Relaxed crystal structures

GaAlAs2 (P-4m2), relaxed in r2SCAN:
{"group": "P-4m2", "cell": {"a": 4.012, "c": 11.339}, "sites": [["Al", "2g", 0, 0.5, 0.1252], ["Ga", "2g", 0, 0.5, 0.6247], ["As", "1a", 0, 0, 0], ["As", "2f", 0.5, 0.5, 0.25], ["As", "1d", 0, 0, 0.5]]}

Ga3Al2As3Te3 (P31m), relaxed in r2SCAN:
{"group": "P31m", "cell": {"a": 7.059, "c": 6.823}, "sites": [["Al", "2b", "1/3", "2/3", 0], ["Ga", "3c", 0.3208, 0, 0.466], ["As", "2b", "1/3", "2/3", 0.3621], ["As", "1a", 0, 0, 0.3299], ["Te", "3c", 0.3099, 0, 0.8638]]}

Ga5Al4As5Te6 (C2), relaxed in r2SCAN:
{"group": "C2", "cell": {"a": 20.949, "b": 5.794, "c": 9.296, "beta": 106.2}, "sites": [["Ga", "2a", 0, 0, 0], ["Al", "4c", 0.1367, 0.5265, 0.1936], ["Ga", "4c", 0.2678, 0.0047, 0.3705], ["Al", "4c", 0.4099, 0.5249, 0.5492], ["Ga", "4c", 0.5412, 0.019, 0.7191], ["Te", "4c", 0.0979, 0.2518, 0.9533], ["Te", "4c", 0.227, 0.7679, 0.1292], ["Te", "4c", 0.3585, 0.2826, 0.3038], ["As", "2b", 0, 0.2633, 0.5], ["As", "4c", 0.9546, 0.7697, 0.7683], ["As", "4c", 0.8198, 0.2667, 0.5908]]}

BeGaAsTe (Pmn21), relaxed in r2SCAN:
{"group": "Pmn2_1", "cell": {"a": 4.004, "b": 8, "c": 5.663}, "sites": [["Ga", "2a", 0, 0.11, 0], ["As", "2a", 0, 0.8642, 0.7451], ["Be", "2a", 0, 0.6328, 0.9649], ["Te", "2a", 0, 0.3801, 0.7158]]}

BeGaAsTe (Pca21), relaxed in r2SCAN:
{"group": "Pca2_1", "cell": {"a": 6.902, "b": 7.975, "c": 6.585}, "sites": [["Ga", "4a", 0.0959, 0.1106, 0], ["As", "4a", 0.074, 0.1355, 0.3708], ["Be", "4a", 0.0752, 0.6324, 0.9762], ["Te", "4a", 0.0901, 0.62, 0.3499]]}

BeGaAsTe (P-421m), relaxed in r2SCAN:
{"group": "P-42_1m", "cell": {"a": 5.649, "c": 11.358}, "sites": [["Ga", "2a", 0, 0, 0], ["Be", "2b", 0, 0, 0.5], ["Ga", "2c", 0, 0.5, 0.2289], ["Be", "2c", 0, 0.5, 0.7615], ["As", "4e", 0.2669, 0.7669, 0.126], ["Te", "4e", 0.2398, 0.7398, 0.6238]]}

BeGaAsTe (P1), relaxed in r2SCAN:
{"group": "P1", "cell": {"a": 10.588, "b": 8.008, "c": 5.66, "alpha": 89.95, "beta": 74.57, "gamma": 100.85}, "sites": [["Ga", "1a", 0, 0, 0], ["Ga", "1a", 0.3886, 0.099, 0.7821], ["Ga", "1a", 0.7872, 0.2056, 0.5871], ["Ga", "1a", 0.1883, 0.2729, 0.3844], ["Ga", "1a", 0.5909, 0.3689, 0.1764], ["Be", "1a", -0.0225, 0.4708, 0.0037], ["Be", "1a", 0.3871, 0.5751, 0.8205], ["Be", "1a", 0.7862, 0.6663, 0.6218], ["Be", "1a", 0.1866, 0.7887, 0.4199], ["Be", "1a", 0.5857, 0.8902, 0.2257], ["As", "1a", -0.0122, 0.2492, 0.2393], ["As", "1a", 0.3883, 0.3436, 0.0381], ["As", "1a", 0.7984, 0.4454, 0.8504], ["As", "1a", 0.1882, 0.0232, 0.6359], ["As", "1a", 0.5885, 0.1248, 0.438], ["Te", "1a", 0.1871, 0.539, 0.6699], ["Te", "1a", 0.5868, 0.6354, 0.4687], ["Te", "1a", -0.0135, 0.7214, 0.2689], ["Te", "1a", 0.3867, 0.8284, 0.0694], ["Te", "1a", 0.7781, 0.924, 0.8588]]}
